Relaxed structures: amorphous Nb54La32Si14 oxide

A learned potential made each cell by melting and quenching, and DFT then relaxed it at 0 K.

A cell of the glass, with its volume free (La10Nb18O68Si4), relaxed in r2SCAN+rVV10:
100
Lattice="11.3209 0 0 0 11.3209 0 0 0 11.3209" pbc="T T T"
O 9.836 3.401 0.215
O 2.356 4.364 0.168
O 1.788 6.978 0.328
O 1.324 1.245 0.611
Si 3.631 3.416 0.641
O 5.058 4.197 0.653
Nb 1.523 8.768 1.008
O 3.673 8.664 1.103
Si 1.868 5.593 1.162
O 11.035 8.484 1.212
O 6.505 9.947 1.162
O 10 0.336 1.335
O 3.873 0.454 1.493
La 8.843 9.532 1.459
O 9.364 5.488 1.603
Nb 4.777 10.099 1.712
O 0.563 5.204 1.993
O 3.291 2.919 2.142
Nb 10.042 3.734 2.242
O 3.118 5.739 2.236
O 1.479 10.47 2.192
Nb 0.236 0.654 2.255
O 0.16 2.54 2.505
O 8.52 2.811 2.613
O 5.689 7.252 2.559
O 8.461 7.607 2.571
O 1.805 8.004 2.935
Nb 3.846 7.403 3.04
Nb 4.192 1.479 3.239
La 10.831 7.027 3.296
O 5.457 0.039 3.396
O 4.068 9.306 3.431
O 10.026 9.589 3.599
Nb 7.172 7.141 3.813
O 10.155 4.568 4.019
O 0.05 0.296 4.127
O 5.061 2.922 4.068
O 2.811 0.998 4.247
O 6.962 5.438 4.409
O 7.821 10.812 4.359
La 3.015 4.354 4.463
La 1.929 10.021 4.59
La 7.415 3.113 4.664
O 3.908 6.635 4.67
O 6.452 8.466 4.976
Nb 9.638 10.769 5.015
O 1.147 3.185 5.141
O 1.009 5.754 5.108
O 9.017 7.116 5.06
O 9.194 1.425 5.342
Nb 6.198 10.744 5.397
O 0.205 8.372 5.592
Nb 11.223 4.388 5.663
O 4.194 10.339 5.778
O 6.237 1.198 5.895
O 9.179 3.773 6.267
O 9.078 9.476 6.318
Nb 10.056 7.785 6.478
O 10.646 0.102 6.786
O 3.962 3.698 6.794
O 10.376 5.883 7.026
La 5.872 7.66 7.097
O 6.459 10.102 7.123
O 2.025 10.342 7.144
Nb 9.843 1.846 7.163
O 6.837 4.526 7.189
Si 3.614 10.403 7.302
O 11.229 3.167 7.42
O 3.922 6.56 7.46
Nb 8.548 5.065 7.608
O 8.166 7.021 7.882
O 8.186 1.881 8.002
La 5.825 2.256 8.099
Nb 3.645 4.917 8.136
O 4.357 0.278 8.17
O 4.237 9.152 8.178
O 10.327 8.456 8.425
O 1.923 4.717 8.633
La 0.287 10.571 8.755
O 10.464 1.352 9.14
O 9.005 4.3 9.198
O 1.901 0.977 9.326
Nb 5.532 10.266 9.313
O 5.046 4.523 9.408
Nb 8.677 8.484 9.419
O 6.695 8.723 9.374
O 6.67 0.331 9.519
La 0.496 3.362 9.765
O 9.068 10.128 10.189
O 6.704 2.825 10.344
O 10.908 5.572 10.384
La 8.589 1.443 10.475
Si 6.074 4.268 10.696
O 3.691 2.252 10.828
O 1.648 10.028 10.849
O 4.355 10.56 10.759
Nb 2.692 0.535 10.891
O 7.225 5.362 10.867
O 8.91 7.432 10.871
Nb 9.258 5.356 11.049

A cell of the glass, with its volume free (La11Nb17O69Si5), relaxed in r2SCAN+rVV10:
102
Lattice="11.3571 0 0 0 11.3571 0 0 0 11.3571" pbc="T T T"
La 1.298 3.267 0.038
O 4.949 7.479 0.047
O 7.582 3.614 0.269
O 11.056 0.882 0.396
La 6.753 5.841 0.539
O 0.336 6.17 0.464
O 3.194 2.226 0.757
Nb 0.823 8.065 0.761
O 5.619 1.395 0.962
O 10.385 3.624 0.963
O 8.078 1.161 1.146
O 2.66 7.561 1.12
La 8.619 8.822 1.155
O 6.536 10.069 1.285
O 5.464 3.934 1.428
O 8.918 5.97 1.413
La 4.244 9.446 1.549
Nb 10.565 5.307 1.756
Nb 7.029 2.698 1.853
O 10.726 7.799 2.071
O 1.332 9.421 2.118
O 1.248 4.424 2.167
Nb 4.13 1.81 2.332
O 6.949 7.422 2.569
O 3.717 0.101 2.687
La 10.13 1.229 2.706
O 9.755 10.136 2.801
O 8.435 3.137 3.022
O 4.465 7.875 3.256
O 5.711 2.274 3.414
O 0.568 2.28 3.494
O 3.118 3.05 3.527
Si 1.526 3.553 3.505
O 1.65 6.931 3.526
Nb 11.29 9.285 3.46
O 10.386 5.395 3.748
O 6.484 5.068 4.048
Nb 6.128 6.955 4.152
O 0.426 10.868 4.357
Nb 3.028 7.513 4.547
O 1.327 4.542 4.791
O 11.008 8.048 4.864
O 2.574 9.297 4.901
O 9.331 1.527 5.003
O 4.406 6.173 5.048
La 8.56 4.242 5.062
Nb 0.319 6.153 5.056
La 4.783 3.746 5.211
O 5.976 8.684 5.244
O 7.697 6.692 5.522
Nb 1.714 10.814 5.931
O 6.154 0.423 6.112
O 1.916 6.87 6.095
O 3.186 0.359 6.298
O 2.685 2.987 6.397
O 6.896 3.059 6.509
Nb 10.101 1.368 6.618
O 10.723 5.847 6.608
O 0.54 0.929 6.684
Nb 6.056 9.942 6.663
O 10.186 3.335 6.768
O 9.649 10.72 6.853
Si 7.44 7.211 7.027
O 7.629 8.803 7.303
O 5.934 6.789 7.466
O 1.563 9.832 7.499
Nb 6.684 1.539 7.639
O 4.353 4.675 7.636
O 4.613 9.677 7.65
Nb 2.656 3.784 7.963
O 8.443 6.485 8.041
O 8.743 1.428 8.067
La 0.978 7.579 8.115
O 4.98 1.871 8.236
O 1.285 5.005 8.247
O 7.072 10.903 8.195
Nb 10.492 4.454 8.363
Si 4.978 5.969 8.453
Nb 8.95 10.328 8.495
La 3.252 0.006 8.811
O 9.84 8.616 8.792
O 3.679 6.89 8.853
O 8.881 4.137 9.082
O 10.582 6.255 9.346
Si 9.23 7.163 9.299
O 2.724 2.546 9.37
O 11.233 3.105 9.419
O 10.413 11.246 9.448
O 5.674 5.322 9.758
O 6.851 1.53 9.887
O 1.721 7.854 10.282
O 1.625 11.023 10.353
La 9.167 2.209 10.475
O 8.143 10.384 10.513
La 4.981 3.057 10.55
O 8.316 7.357 10.587
O 4.908 10.783 10.583
Si 0.072 11.007 10.74
Nb 3.345 6.758 10.817
O 3.12 4.94 10.927
Nb 6.586 11.31 11.182
O 11.029 9.487 11.326

A cell of the glass, with its volume free (La10Nb18O70Si5), relaxed in r2SCAN+rVV10:
103
Lattice="11.3206 0 0 0 11.3206 0 0 0 11.3206" pbc="T T T"
O 0.166 0.448 0.012
O 7.792 0.707 0.151
La 8.898 8.684 0.215
O 9.49 4.765 0.329
O 7.072 6.308 0.503
O 6.819 9.541 0.536
O 2.588 11.103 0.579
O 5.258 0.968 0.843
Nb 2.942 9.13 0.889
O 0.41 6.35 1.257
O 5.19 3.909 1.623
O 1.239 9.37 1.619
O 9.972 10.234 1.576
La 8.836 2.661 1.733
Nb 0.646 0.028 1.837
O 3.147 7.373 2.244
O 4.238 9.574 2.184
O 10.716 1.423 2.336
O 9.323 7.887 2.446
O 2.266 4.39 2.487
Nb 1.72 6.105 2.544
O 1.94 1.096 2.668
La 4.278 1.698 2.8
Si 5.899 4.681 2.849
O 10.276 4.211 2.861
O 5.588 6.269 3.036
O 7.493 4.426 3.076
O 6.865 1.811 3.225
Nb 4.867 8.032 3.248
Nb 9.897 9.534 3.322
O 6.395 9.147 3.518
La 0.635 2.947 3.575
O 0.108 10.548 3.694
La 9.32 5.94 3.845
O 0.726 6.297 4.073
O 5.284 3.871 4.19
O 8.597 10.624 4.15
O 5.086 0.224 4.45
O 9.081 2.488 4.681
Nb 6.618 10.607 4.736
O 3.024 2.56 4.8
Nb 7.256 2.611 4.843
O 4.239 8.05 4.902
O 10.414 8.339 4.967
O 3.055 5.571 5.183
O 7.774 7.645 5.28
O 0.637 2.071 5.837
Nb 4.015 4.181 5.752
O 7.341 0.933 5.878
O 7.649 4.289 6.027
La 9.838 0.627 6.078
O 1.673 9.385 6.063
Si 2.2 2.132 6.184
O 10.264 5.875 6.255
La 1.37 7.116 6.263
O 6.105 9.874 6.334
O 5.626 2.755 6.44
Nb 9.149 8.223 6.397
O 2.851 0.767 6.778
La 5.778 7.517 6.808
O 8.821 9.916 6.838
O 5.227 5.185 6.911
O 2.78 3.412 7.036
Nb 1.921 10.472 7.484
La 5.31 0.533 7.57
Nb 6.67 4.025 7.618
O 0.197 11.288 7.629
O 8.135 6.92 7.656
O 3.325 7.254 7.711
O 10.593 7.864 7.917
Nb 9.631 5.723 7.999
O 3.741 9.967 8.088
O 9.298 0.989 8.483
O 8.573 4.209 8.479
O 6.563 2.415 8.745
O 1.442 8.911 8.753
O 11.237 5.407 8.971
O 5.493 7.995 9.077
O 0.738 2.447 9.163
Nb 3.718 8.312 9.202
Si 11.225 8.664 9.243
O 6.258 5.012 9.318
O 1.8 0.131 9.429
O 6.763 11.239 9.388
Nb 11.064 0.806 9.552
O 3.03 4.131 9.635
O 10.419 9.99 9.708
O 4.278 0.953 9.796
Nb 8.076 1.628 9.904
O 9.111 6.481 9.961
Si 1.744 3.323 10.129
Si 2.846 0.661 10.538
O 11.179 7.68 10.534
O 9.791 2.092 10.574
Nb 7.746 5.235 10.617
La 4.863 3.275 10.683
O 4.287 9.786 10.751
Nb 10.954 5.696 10.921
O 2.89 7.728 10.879
O 7.433 3.309 11.031
O 2.474 2.172 11.118
O 0.819 4.231 11.107
Nb 5.899 10.901 11.07

A cell of the glass, with its volume free (La11Nb17O67Si4), relaxed in r2SCAN+rVV10:
99
Lattice="11.2681 0 0 0 11.2681 0 0 0 11.2681" pbc="T T T"
O 8.022 4.826 0.003
La 10.123 5.788 0.146
La 4.172 0.047 0.233
Nb 2.504 7.041 0.163
O 2.646 5.291 0.34
O 5.478 4.354 0.446
Si 6.613 5.56 0.399
O 10.237 0.705 0.643
O 1.599 1.576 0.588
O 2.221 9.908 0.774
O 10.475 3.398 0.965
O 8.219 9.715 1.13
Nb 0.076 1.862 1.622
O 7.547 2.129 1.661
O 5.55 10.061 1.669
La 3.134 3.433 1.822
O 6.675 6.306 1.808
O 2.846 7.707 2.006
O 11.07 9.121 2.107
O 3.91 1.166 2.503
O 10.566 6.349 2.487
Nb 1.57 9.632 2.471
Nb 7.004 9.616 2.673
O 1.072 0.083 2.974
O 1.118 2.866 3.003
O 1.899 5.435 3.009
O 8.542 8.216 3.1
Nb 8.269 2.369 3.297
O 10.027 1.688 3.438
O 8.692 4.146 3.426
Si 2.368 6.91 3.383
Nb 10.328 7.947 3.503
O 4.581 4.188 3.611
O 7.595 11.148 3.609
La 7.388 6.18 3.933
O 1.198 7.942 3.856
O 3.092 9.857 3.869
O 6.219 8.534 4.004
Nb 3.675 0.352 4.138
La 0.027 4.532 4.145
O 3.484 6.841 4.54
O 9.874 6.646 4.947
O 5.292 0.151 4.971
O 7.302 2.141 4.989
O 10.473 9.285 5.044
La 0.103 0.532 5.145
O 2.499 1.356 5.2
Nb 4.099 4.965 5.162
O 2.201 4.314 5.479
Nb 7.316 0.214 5.576
O 5.669 5.888 5.579
La 4.81 8.487 5.903
O 9.106 11.171 5.886
O 8.205 4.98 6.069
O 4.373 3.461 6.443
O 0.434 2.406 6.569
O 6.709 10.046 6.718
Nb 2.498 2.82 6.774
Nb 9.407 6.133 6.827
O 11.012 5.045 6.854
Nb 10.129 9.406 6.993
O 3.581 10.077 6.979
O 8.275 7.773 7.136
La 6.798 3.462 7.268
O 3.489 6.215 7.276
O 0.233 10.546 7.322
O 7.226 1.113 7.399
O 10.921 7.737 7.446
O 3.146 1.322 7.823
O 5.632 7.756 8.034
O 9.067 3.273 8.161
O 1.843 3.792 8.18
Si 3.62 11.074 8.218
Nb 10.901 3.302 8.251
O 6.551 5.546 8.28
La 1.263 6.223 8.332
O 8.982 10.14 8.351
Nb 6.992 10.864 8.554
O 9.031 6 8.718
Nb 4.714 6.22 8.686
Nb 7.49 7.18 8.937
O 5.143 11.188 8.929
O 4.422 4.403 9.323
O 10.893 1.875 9.415
O 7.055 9.095 9.484
O 11.161 4.684 9.561
O 2.809 10.645 9.552
O 6.472 2.79 9.683
O 3.438 7.249 9.814
La 0.65 11.231 10.135
O 7.811 0.152 10.197
Si 5.157 3.397 10.396
O 6.113 6.591 10.459
O 8.637 7.618 10.549
O 10.534 9.493 10.494
Nb 8.739 9.565 10.647
O 0.835 7.143 10.723
La 8.633 2.398 10.78
O 4.176 2.302 11.057

A cell of the glass, with its volume free (La10Nb18O70Si5), relaxed in r2SCAN+rVV10:
103
Lattice="11.2906 0 0 0 11.2906 0 0 0 11.2906" pbc="T T T"
Nb 2.938 10.062 0.067
O 2.116 2.815 0.321
O 6.462 6.928 0.284
O 4.755 10.485 0.275
O 9.191 8.489 0.415
O 10.985 10.635 0.396
La 6.45 1.919 0.511
O 7.052 4.322 0.482
O 0.213 7.705 0.516
Nb 5.437 8.52 0.547
O 8.181 0.404 0.818
O 2.011 5.433 0.826
Nb 9.935 0.802 0.854
Si 1.161 4.063 0.877
Nb 5.528 5.191 1.07
O 4.785 3.552 1.629
O 4.373 6.862 1.72
O 2.364 9.887 1.725
O 9.213 6.086 1.771
La 2.027 7.485 2.007
Nb 9.995 7.751 1.954
O 0.837 3.538 2.402
O 5.622 8.941 2.41
O 10.372 1.57 2.545
O 6.322 5.929 2.826
O 11.197 9.151 2.773
O 4.404 0.306 2.926
O 6.917 1.77 2.902
La 3.214 2.454 2.938
O 0.144 6.602 3.152
Nb 5.016 7.272 3.549
O 8.825 8.045 3.577
Nb 10.74 2.938 3.887
O 3.219 7.167 3.986
O 1.278 10.936 4.15
O 8.946 3.472 4.157
Si 0.313 9.629 4.245
Nb 5.2 10.648 4.245
La 8.144 5.686 4.343
O 7.174 10.187 4.325
O 3.553 4.119 4.51
Nb 7.288 2.078 4.644
O 6.218 3.821 4.725
O 0.292 4.479 4.835
O 5.119 8.733 4.854
Nb 0.404 6.47 5.044
O 10.221 9.991 5.042
O 2.632 1.732 5.12
O 1.079 8.432 5.065
O 8.627 0.989 5.199
O 5.232 6.125 5.177
Nb 8.418 9.156 5.154
O 5.747 0.874 5.292
O 11.232 1.971 5.308
Si 4.892 4.531 5.328
Si 2.215 0.202 5.364
O 3.571 10.573 5.439
O 10.058 6.742 5.699
O 7.421 7.606 5.868
O 1.828 6.096 6.279
La 3.445 7.898 6.435
La 1.909 3.673 6.549
O 1.277 11.272 6.687
O 7.11 2.579 6.769
La 10.09 0.418 6.927
O 4.486 4.217 6.91
O 7.756 5.265 6.856
O 8.518 9.772 6.972
Si 7.118 6.705 7.237
O 5.527 6.781 7.648
La 5.417 1.209 7.766
O 9.597 2.545 7.937
O 3.088 1.232 8.136
O 3.041 9.648 8.058
O 6.26 10.487 8.151
Nb 7.763 3.534 8.255
O 0.408 4.64 8.38
O 7.827 7.498 8.496
O 3.231 6.637 8.565
Nb 1.817 10.843 8.568
O 11.248 10.377 8.668
Nb 4.568 5.322 8.756
O 0.857 2.044 8.927
Nb 7.588 9.43 8.853
O 3.01 3.962 8.967
O 6.417 4.752 8.984
Nb 10.761 3.31 9.307
O 7.092 2.188 9.357
O 9.091 4.443 9.419
O 10.515 7.566 9.445
O 9.051 10.196 9.65
Nb 2.832 2.283 9.841
La 1.291 6.346 9.87
O 1.489 9.218 10.117
O 4.567 1.944 10.247
Nb 10.747 9.18 10.318
O 2.297 0.339 10.373
O 6.639 9.115 10.455
O 4.544 5.336 10.656
La 8.5 6.207 10.731
O 10.111 2.076 10.839
O 0.026 4.376 11.023
O 3.66 8.246 11.122

A cell of the glass, with its volume free (La11Nb17O67Si4), relaxed in r2SCAN+rVV10:
99
Lattice="11.2616 0 0 0 11.2616 0 0 0 11.2616" pbc="T T T"
O 1.625 7.076 0.061
La 9.624 2.876 0.274
O 9.038 5.294 0.264
Nb 1.714 4.941 0.385
O 5.863 6.051 0.428
Nb 4.324 10.511 0.551
O 2.635 0.118 0.743
Si 0.732 8.271 0.739
O 7.936 7.55 0.859
O 10.401 7.839 0.913
O 2.459 3.334 0.99
O 4.589 8.69 0.994
O 7.148 10.561 1.063
O 5.255 2.533 1.196
Nb 8.622 9.359 1.233
Nb 6.638 1.441 1.61
O 10.109 10.392 1.739
O 7.839 2.836 1.969
Nb 9.365 6.257 1.957
O 4.846 0.11 2.111
O 1.518 5.589 2.217
O 1.333 8.655 2.238
O 10.309 4.528 2.381
O 10.368 1.827 2.466
La 6.065 7.474 2.582
La 2.822 1.699 2.729
O 7.908 5.93 2.919
O 8.075 8.99 2.986
Nb 10.607 0.193 3.251
O 4.841 5.708 3.416
O 10.558 6.879 3.4
O 6.83 1.11 3.554
Nb 0.52 4.895 3.683
O 1.128 0.288 3.782
O 4.666 2.753 3.801
O 1.385 3.356 3.919
Nb 0.617 8.252 3.961
La 8.777 2.87 4.125
O 10.545 9.444 4.261
O 9.401 0.494 4.617
Nb 5.139 4.378 4.602
O 3.7 0.392 4.694
Nb 5.435 0.919 4.934
O 1.128 6.404 4.909
O 5.774 8.254 4.876
O 6.923 3.967 4.967
O 10.316 4.626 5.103
O 8.53 7.123 5.432
O 1.618 8.823 5.434
La 8.216 9.543 5.384
O 6.317 10.872 5.781
O 3.725 4.273 5.899
La 1.683 0.097 6.195
Nb 9.764 6.121 6.22
O 3.497 7.022 6.257
O 5.235 2.201 6.393
O 5.886 5.762 6.398
O 8.351 2.219 6.486
Nb 5.372 7.504 6.479
O 11.118 1.664 6.73
Nb 1.715 7.033 6.756
Si 3.913 3.049 6.961
O 10.893 7.496 6.992
O 2.534 2.251 7.051
O 7.039 8.382 7.315
O 9.543 10.468 7.32
Nb 9.482 1.149 7.5
O 3.356 10.638 7.463
La 7.005 3.85 7.567
O 8.951 5.206 7.554
O 1.347 5.441 7.563
O 4.506 8.328 8.173
O 1.956 8.369 8.222
La 0.751 3.218 8.349
O 4.585 3.596 8.332
Si 3.291 9.398 8.42
O 7.612 0.648 8.555
O 0.643 10.967 8.72
Si 7.084 8.074 8.898
La 10.574 9 8.95
O 9.848 2.248 8.989
O 6.181 6.709 9.178
O 8.49 7.469 9.465
O 2.219 1.775 9.764
O 6.481 9.295 9.782
O 7.18 4.231 9.947
O 3.34 9.722 10.027
Nb 7.326 11.084 10.123
Nb 1.299 0.227 10.418
O 3.162 5.096 10.447
La 4.104 7.245 10.408
La 4.17 2.868 10.49
O 8.934 10.098 10.47
O 0.328 4.255 10.644
Nb 7.391 5.912 10.646
O 5.368 0.366 10.663
O 0.705 9.52 10.966
O 11.224 1.094 11.19
O 7.744 1.426 11.177
